Relaxed point defects in Ta3W (Immm)

Each is one defect in a periodic cell, named by the atoms that it adds and removes. Nearby atoms may have rearranged, and its site needn't be the most stable one. Unless it was free, the lattice is the bulk crystal's, which may come from another functional.

One interstitial O atom (OTa36W12), relaxed in r2SCAN with the lattice free:
49
Lattice="0 -9.2751 -0.0466 0 -4.591 9.2702 -9.7903 4.6376 0.0233" pbc="T T T"
W -1.623 -6.984 -0.036
W -8.138 -2.347 -0.012
Ta -9.776 2.116 2.032
Ta -6.502 -6.959 2.184
Ta -3.255 -6.957 2.202
Ta -9.776 -2.331 2.24
Ta -6.506 -2.319 2.225
Ta -3.258 -2.322 2.208
Ta -1.593 -9.29 2.359
Ta -8.168 -4.653 2.382
Ta -1.645 -4.673 2.361
Ta -4.902 -4.629 2.377
Ta -8.116 -0.036 2.385
Ta -4.859 0.008 2.4
O -9.776 -5.814 3.465
W -3.237 -9.239 4.61
Ta -8.151 -6.941 4.597
Ta -4.891 -6.917 4.607
Ta -1.644 -6.876 4.62
W -6.524 -4.601 4.633
W -3.262 -4.602 4.619
Ta -4.87 -2.28 4.63
Ta -1.61 -2.304 4.62
Ta -8.116 -2.239 4.644
W -9.776 0.03 4.629
W -6.499 0.036 4.643
W -9.776 -4.373 4.844
Ta -4.878 -9.238 6.837
Ta -1.643 -9.232 6.889
Ta -8.118 -4.594 6.912
Ta -4.883 -4.601 6.861
Ta -1.623 -4.588 6.856
Ta -8.138 0.05 6.879
Ta -9.776 -6.912 7.018
Ta -6.511 -6.923 7.01
Ta -3.259 -6.913 7.017
Ta -9.776 -2.271 7.036
Ta -6.502 -2.275 7.04
Ta -3.249 -2.286 7.033
Ta -3.267 -9.25 9.239
Ta -6.513 -9.227 9.242
W -4.88 -6.915 9.249
W -1.643 -6.928 9.209
W -8.118 -2.29 9.233
Ta -9.776 -4.643 9.253
Ta -6.494 -4.613 9.262
Ta -3.248 -4.589 9.265
W -4.881 -2.277 9.272
Ta -9.776 0.027 9.265

One interstitial N atom (NTa48W16), relaxed in r2SCAN with the lattice free:
65
Lattice="6.5074 9.3037 -0.0383 6.5074 0.0386 -9.283 -6.5074 0.0386 -9.283" pbc="T T T"
Ta 4.898 4.699 -16.194
Ta 1.668 4.762 -16.209
Ta -1.567 0.089 -16.141
Ta 1.586 0.089 -16.141
N 0.01 1.232 -15.075
Ta -1.573 2.347 -13.975
Ta 1.593 2.347 -13.975
W 3.255 4.684 -13.955
Ta 1.634 7.026 -13.959
W 3.272 9.332 -13.953
Ta 4.858 6.957 -13.945
W 6.517 9.11 -13.737
Ta 1.624 4.677 -11.723
Ta 4.875 4.678 -11.727
Ta 4.857 9.319 -11.657
Ta 8.178 9.319 -11.657
Ta -3.234 2.362 -11.553
Ta 3.253 2.362 -11.553
Ta 6.517 2.364 -11.569
Ta 0.01 7.009 -11.552
Ta 0.01 2.339 -11.526
Ta 3.239 7.001 -11.543
Ta 6.517 6.997 -11.535
Ta 9.796 7.001 -11.543
W 4.864 2.373 -9.366
W -1.615 2.354 -9.3
W 1.635 2.354 -9.3
Ta -3.219 4.693 -9.323
Ta 0.01 4.678 -9.315
Ta 3.239 4.693 -9.323
Ta 6.517 4.721 -9.346
W -1.607 7.012 -9.309
W 1.627 7.012 -9.309
W 4.877 7.014 -9.31
W 8.158 7.014 -9.31
Ta 3.255 9.329 -9.319
Ta 6.517 9.331 -9.301
Ta 9.779 9.329 -9.319
Ta 6.517 2.547 -7.272
Ta 0.01 2.333 -7.062
Ta -3.237 2.355 -7.08
Ta 3.257 2.355 -7.08
Ta 0.01 6.99 -7.06
Ta 3.252 7.007 -7.078
Ta 6.517 7.018 -7.081
Ta 9.782 7.007 -7.078
Ta 1.629 4.66 -6.911
Ta 4.859 4.723 -6.926
Ta 4.872 9.325 -6.915
Ta 8.162 9.325 -6.915
Ta -1.629 2.32 -4.668
Ta 1.649 2.32 -4.668
W 0.01 4.629 -4.675
W 3.272 4.645 -4.672
W 6.517 4.673 -4.685
Ta 1.669 6.919 -4.662
Ta 4.893 6.988 -4.676
W 3.255 9.293 -4.67
W 6.517 9.313 -4.693
Ta 4.898 9.302 -2.456
Ta 8.136 9.302 -2.456
Ta 1.652 4.639 -2.444
Ta 4.903 4.639 -2.44
W 1.663 2.334 -0.083
Ta 0.01 0.001 -0.03

One interstitial P atom (PTa48W16), relaxed in r2SCAN with the lattice free:
65
Lattice="6.5997 9.282 0 6.5997 0 -9.2709 -6.5997 0 -9.2709" pbc="T T T"
Ta 1.652 4.638 -16.116
Ta 4.952 4.659 -16.13
Ta 4.952 9.279 -16.114
Ta 1.652 2.335 -13.902
Ta 4.952 2.329 -13.884
W -0.001 4.638 -13.902
W 3.305 4.638 -13.902
W 6.599 4.638 -13.902
Ta 1.652 6.942 -13.902
Ta 4.952 6.948 -13.92
W 3.308 9.279 -13.914
W 6.596 9.279 -13.914
W 9.907 9.279 -13.89
Ta 1.652 4.638 -11.688
Ta 4.952 4.617 -11.674
Ta 1.763 9.279 -11.737
Ta 4.952 9.279 -11.701
Ta 8.141 9.279 -11.737
Ta -3.266 2.348 -11.528
Ta -0.03 2.348 -11.528
Ta 3.272 2.323 -11.507
Ta 6.632 2.323 -11.507
Ta 3.334 6.929 -11.528
Ta 6.57 6.929 -11.528
Ta 0.032 6.954 -11.507
Ta 9.872 6.954 -11.507
W -4.859 2.402 -9.267
W -1.648 2.357 -9.267
W 1.563 2.402 -9.267
W 4.952 2.363 -9.267
Ta -3.294 4.619 -9.267
Ta -0.001 4.619 -9.267
Ta 3.305 4.658 -9.267
Ta 6.598 4.658 -9.267
W -1.648 6.914 -9.267
W 1.741 6.875 -9.267
W 4.952 6.919 -9.267
W 8.163 6.875 -9.267
Ta 0.601 9.279 -9.267
Ta 3.425 9.279 -9.267
Ta 6.479 9.279 -9.267
Ta 9.303 9.279 -9.267
P 11.552 9.279 -9.267
Ta -3.266 2.348 -7.005
Ta -0.03 2.348 -7.005
Ta 3.272 2.323 -7.026
Ta 6.632 2.323 -7.026
Ta 3.334 6.929 -7.005
Ta 6.57 6.929 -7.005
Ta 0.032 6.954 -7.026
Ta 9.872 6.954 -7.026
Ta 4.952 4.617 -6.859
Ta 1.652 4.638 -6.846
Ta 1.763 9.279 -6.796
Ta 4.952 9.279 -6.832
Ta 8.141 9.279 -6.796
Ta 1.652 2.335 -4.631
Ta 4.952 2.329 -4.649
W 3.305 4.638 -4.631
Ta 1.652 6.942 -4.631
Ta 4.952 6.948 -4.613
W 6.596 9.279 -4.619
Ta 1.652 4.638 -2.417
Ta 4.952 4.659 -2.403
Ta 4.952 9.279 -2.419

One interstitial Cl atom (ClTa48W16), relaxed in r2SCAN with the lattice free:
65
Lattice="6.5333 9.3251 -0.0309 6.5333 0.0311 -9.3168 -6.5333 0.0311 -9.3168" pbc="T T T"
Ta -1.63 0.074 -16.239
Ta 1.634 0.058 -16.227
Ta 1.613 4.708 -16.21
Ta 4.903 4.39 -15.888
W -3.253 0.051 -13.976
W -0.008 0.051 -13.976
Ta -1.63 2.385 -13.978
Ta 1.605 2.359 -13.963
Ta 4.903 7.036 -13.968
W 3.227 4.687 -13.888
W 6.579 4.687 -13.888
Ta 1.601 0.06 -11.751
Ta -1.63 0.045 -11.732
Ta 1.639 4.7 -11.731
Ta 4.903 4.7 -11.695
Ta 0.06 7.062 -11.692
Ta 9.746 7.062 -11.692
Ta -3.248 2.374 -11.578
Ta -0.013 2.374 -11.578
Ta 3.25 2.387 -11.556
Ta 6.555 2.387 -11.556
Ta 3.29 7.037 -11.579
Ta 6.516 7.037 -11.579
W 11.436 7.436 -9.709
Ta 0.08 4.625 -9.357
Ta 9.726 4.625 -9.357
W 1.645 7.053 -9.365
W 8.161 7.053 -9.365
Ta 3.285 9.351 -9.355
Ta 6.521 9.351 -9.355
Ta 3.207 0.147 -9.334
Ta 6.599 0.147 -9.334
W -1.63 2.327 -9.314
W 1.636 2.375 -9.324
W 4.903 2.415 -9.315
W 8.169 2.375 -9.324
Ta 3.279 4.715 -9.317
Ta 6.527 4.715 -9.317
W 4.903 7.027 -9.334
Cl -1.63 5.841 -8.222
Ta 3.287 2.372 -7.061
Ta 6.519 2.372 -7.061
Ta 3.271 7.018 -7.101
Ta 6.535 7.018 -7.101
Ta -3.309 2.278 -7.05
Ta 0.049 2.278 -7.05
Ta 0.065 7.054 -7.047
Ta 9.74 7.054 -7.047
Ta 1.638 0.027 -6.91
Ta 1.659 4.677 -6.893
Ta 4.903 4.698 -6.917
Ta 4.903 9.321 -6.937
W 3.276 4.677 -4.677
W 6.53 4.677 -4.677
Ta 1.64 7.022 -4.684
Ta 4.903 7.016 -4.717
Ta 8.166 7.022 -4.684
W 3.251 9.332 -4.701
W 6.554 9.332 -4.701
Ta -1.63 2.271 -4.602
Ta 1.668 2.328 -4.646
Ta 4.903 4.693 -2.451
Ta -1.63 0.05 -2.443
Ta 1.672 0.029 -2.434
Ta 1.634 4.669 -2.415

One interstitial B atom (BTa48W16), relaxed in r2SCAN with the lattice free:
65
Lattice="6.5149 9.3148 0.0419 6.5149 -0.0422 -9.2891 -6.5149 -0.0422 -9.2891" pbc="T T T"
Ta 1.633 -0.054 -16.164
Ta 1.635 4.597 -16.164
Ta 4.888 4.584 -16.189
Ta -1.627 0.182 -15.935
W 0.035 -0.033 -13.865
Ta 1.661 2.29 -13.921
W 3.272 4.608 -13.935
W 6.505 4.608 -13.935
Ta 4.888 6.943 -13.903
Ta -1.627 -0.043 -11.672
Ta 1.637 -0.043 -11.7
Ta 1.662 4.596 -11.706
Ta 4.888 4.607 -11.691
Ta 0.05 6.918 -11.601
Ta 9.726 6.918 -11.601
Ta -3.272 2.275 -11.516
Ta 0.019 2.275 -11.516
Ta 3.276 2.273 -11.521
Ta 6.5 2.273 -11.521
Ta 3.274 6.94 -11.502
Ta 6.503 6.94 -11.502
Ta 3.28 -0.042 -9.278
Ta 6.496 -0.042 -9.278
W -1.627 2.257 -9.284
W 1.636 2.285 -9.288
W 4.888 2.31 -9.272
Ta 0.048 4.539 -9.299
Ta 3.267 4.629 -9.286
Ta 6.509 4.629 -9.286
W 1.626 6.933 -9.294
W 8.15 6.933 -9.294
W 4.888 6.954 -9.267
Ta 3.252 9.268 -9.251
Ta 6.524 9.268 -9.251
B 11.403 8.128 -8.136
Ta -0.023 6.973 -7.056
Ta 9.799 6.973 -7.056
Ta -3.242 2.293 -7.045
Ta -0.011 2.293 -7.045
Ta 3.221 2.377 -7.03
Ta 6.555 2.377 -7.03
Ta 3.247 6.968 -7.045
Ta 6.53 6.968 -7.045
Ta 1.629 -0.012 -6.875
Ta 1.627 4.639 -6.875
Ta 4.888 4.665 -6.876
Ta 4.888 9.282 -6.856
W -3.251 -0.01 -4.663
W -0.003 -0.01 -4.663
Ta 4.888 6.976 -4.66
W 3.226 0.009 -4.576
Ta -1.627 2.312 -4.642
Ta 1.601 2.332 -4.632
Ta 4.888 2.372 -4.599
W 3.246 4.654 -4.646
W 6.53 4.654 -4.646
Ta 1.627 6.969 -4.634
Ta 8.149 6.969 -4.634
Ta 1.624 0 -2.411
Ta 1.6 4.638 -2.417
Ta 4.888 4.633 -2.426
Ta 4.888 9.28 -2.39
W 4.888 6.71 -0.262
W 1.625 2.327 0.001
Ta 3.213 4.582 -0.01

One interstitial F atom (FTa48W16), relaxed in r2SCAN with the lattice free:
65
Lattice="6.554 9.2564 0.0001 6.554 -9.2564 -0.0001 -6.554 -0.0001 -9.2946" pbc="T T T"
Ta 0.003 -4.644 -9.291
Ta 0.003 0.001 -9.288
Ta 0.003 4.646 -9.291
F 6.557 -0.001 -7.289
Ta 0.003 -2.335 -7.054
Ta 0.003 2.337 -7.054
Ta 0.003 -6.916 -7.047
Ta -3.234 -2.349 -7.047
Ta 3.24 -2.349 -7.047
Ta -3.234 2.351 -7.047
Ta 3.24 2.351 -7.047
Ta 0.003 6.918 -7.047
Ta 1.631 -4.634 -6.885
Ta 4.928 -4.621 -6.885
Ta -1.591 0.001 -6.886
Ta 1.596 0.001 -6.886
Ta 1.631 4.636 -6.885
Ta 4.928 4.622 -6.885
Ta -4.562 0.001 -6.813
Ta 4.567 0.001 -6.813
W 3.28 -4.627 -4.641
W 6.557 -4.612 -4.643
Ta -1.616 -2.334 -4.638
Ta 1.622 -2.334 -4.638
Ta 4.914 -2.305 -4.635
Ta 8.199 -2.305 -4.635
W -3.222 0.001 -4.585
W 0.003 0.001 -4.641
W 3.227 0.001 -4.585
Ta -1.616 2.336 -4.638
Ta 1.622 2.336 -4.638
Ta 4.914 2.307 -4.635
Ta 8.199 2.307 -4.635
W 3.28 4.629 -4.641
W 6.557 4.614 -4.643
W 6.557 0.001 -4.515
Ta 1.643 -4.63 -2.407
Ta 4.916 -4.625 -2.407
Ta -1.631 0.001 -2.423
Ta 1.636 0.001 -2.423
Ta 4.932 0.001 -2.369
Ta 8.181 0.001 -2.369
Ta 1.643 4.632 -2.407
Ta 4.916 4.627 -2.407
Ta 6.557 -6.932 -2.244
Ta 3.282 -2.327 -2.238
Ta 6.557 -2.32 -2.227
Ta 9.831 -2.327 -2.238
Ta 3.282 2.329 -2.238
Ta 6.557 2.322 -2.227
Ta 9.831 2.329 -2.238
Ta 6.557 6.934 -2.244
Ta 0.003 0.001 -0.12
Ta 3.28 -4.627 -0.004
W 1.661 -2.316 -0.008
W 4.929 -2.328 -0.001
W 8.184 -2.328 -0.001
W 11.453 -2.316 -0.008
Ta 3.306 0.001 -0.013
Ta 9.807 0.001 -0.013
W 1.66 2.318 -0.008
W 4.929 2.33 -0.001
W 8.184 2.33 -0.001
W 11.453 2.318 -0.008
Ta 3.28 4.629 -0.004

One interstitial H atom (HTa48W16), relaxed in r2SCAN with the lattice free:
65
Lattice="6.5212 9.2794 0.0012 6.5212 -9.2794 -0.0012 -6.5212 -0.0012 -9.2588" pbc="T T T"
W -1.618 -6.966 -9.258
W -1.618 -2.329 -9.253
Ta -3.247 -0.008 -9.257
Ta 0.01 -0.008 -9.257
W -1.618 2.309 -9.257
Ta 0.016 -6.958 -7.03
Ta -3.243 -2.329 -7.031
Ta 0.006 -2.329 -7.031
Ta 3.217 -2.348 -7.046
Ta -3.245 2.308 -7.028
Ta 0.008 2.308 -7.028
Ta 3.269 2.321 -7.029
Ta 0.068 6.932 -7.045
Ta 1.633 -4.654 -6.861
Ta 4.903 -4.666 -6.865
Ta -1.618 -0.007 -6.855
Ta 1.635 -0.009 -6.855
Ta 4.903 0.044 -6.878
Ta 8.171 -0.009 -6.855
Ta 1.652 4.625 -6.86
Ta 4.903 4.633 -6.856
H 4.903 -1.788 -6.382
Ta 1.646 -6.968 -4.627
W 3.272 -4.65 -4.627
W 0.011 -4.649 -4.627
Ta -1.618 -2.328 -4.628
Ta 1.635 -2.328 -4.627
Ta 4.903 -2.343 -4.567
W -3.247 -0.007 -4.627
W 0.011 -0.007 -4.627
W 3.266 0.001 -4.62
W 6.54 0.001 -4.62
Ta -1.618 2.312 -4.627
Ta 1.639 2.312 -4.625
Ta 4.903 2.316 -4.627
W 0.013 4.629 -4.626
W 3.274 4.631 -4.626
Ta 1.649 6.952 -4.626
Ta 1.642 -4.651 -2.401
Ta 4.903 -4.652 -2.397
Ta -1.618 -0.008 -2.401
Ta 1.639 -0.005 -2.398
Ta 4.903 -0.004 -2.397
Ta 8.167 -0.005 -2.398
Ta 1.643 4.629 -2.4
Ta 4.903 4.631 -2.403
Ta 6.534 -6.968 -2.227
Ta 3.271 -2.33 -2.217
Ta 6.535 -2.33 -2.217
Ta 9.797 -2.329 -2.234
Ta 3.271 2.313 -2.224
Ta 6.535 2.313 -2.224
Ta 9.794 2.311 -2.226
Ta 6.53 6.951 -2.232
Ta 3.276 -4.652 -0.002
Ta 6.53 -4.652 -0.002
W 1.65 -2.33 -0.006
W 8.156 -2.33 -0.006
Ta 0.014 -0.004 -0.002
Ta 9.793 -0.004 -0.002
W 1.644 2.312 0
W 8.162 2.312 0
Ta 3.271 4.628 -0.002
Ta 6.535 4.628 -0.002
W 4.903 6.947 -0.016

One interstitial He atom (HeTa48W16), relaxed in r2SCAN with the lattice free:
65
Lattice="6.5214 9.2866 0.003 6.5214 -0.003 -9.2714 -6.5214 -0.003 -9.2714" pbc="T T T"
He 6.521 8.706 -16.787
Ta 1.624 4.643 -16.139
Ta 4.884 4.616 -16.139
W 0 0.004 -13.885
Ta 1.631 2.33 -13.898
Ta 4.898 2.326 -13.901
W 3.259 4.64 -13.9
Ta 4.887 6.957 -13.899
Ta -1.627 -0.002 -11.664
Ta 1.627 -0.002 -11.664
Ta 1.634 4.639 -11.675
Ta 4.889 4.643 -11.673
Ta -3.26 2.325 -11.502
Ta 0 2.32 -11.497
Ta 3.26 2.325 -11.502
Ta 6.521 2.329 -11.513
Ta 0 6.95 -11.511
Ta 3.264 6.958 -11.507
Ta 6.521 6.962 -11.501
Ta 9.778 6.958 -11.507
Ta -3.252 -0.004 -9.274
Ta 3.252 -0.004 -9.274
W -1.628 2.319 -9.273
W 1.628 2.319 -9.273
W 4.888 2.324 -9.272
Ta 0 4.63 -9.275
Ta 3.268 4.639 -9.274
Ta 6.521 4.64 -9.273
Ta 9.775 4.639 -9.274
W 1.637 6.95 -9.279
W 4.892 6.96 -9.271
W 8.151 6.96 -9.271
Ta 6.521 9.281 -9.271
Ta -3.244 2.333 -7.027
Ta 0 2.313 -7.039
Ta 3.244 2.333 -7.027
Ta 6.521 2.341 -7.026
Ta 0 6.825 -6.99
Ta 3.269 6.96 -7.038
Ta 6.521 6.958 -7.042
Ta 9.774 6.96 -7.038
Ta -1.62 -0.001 -6.868
Ta 1.62 -0.001 -6.868
Ta 1.637 4.619 -6.868
Ta 4.897 4.646 -6.868
Ta -4.767 0.042 -6.821
Ta 4.767 0.042 -6.821
W -3.247 0.006 -4.624
W 0 -0.002 -4.647
W 3.247 0.006 -4.624
Ta 1.623 2.329 -4.629
Ta 4.891 2.333 -4.626
W 0 4.635 -4.631
W 3.263 4.643 -4.629
W 6.521 4.646 -4.635
Ta 1.635 6.96 -4.628
Ta 4.896 6.959 -4.637
Ta 8.147 6.959 -4.637
Ta -1.63 0.002 -2.421
Ta 1.63 0.002 -2.421
Ta 1.632 4.646 -2.401
Ta 4.887 4.642 -2.404
Ta 0 0.04 -0.14
W 1.634 2.327 -0.001
W 4.885 6.953 -0.008
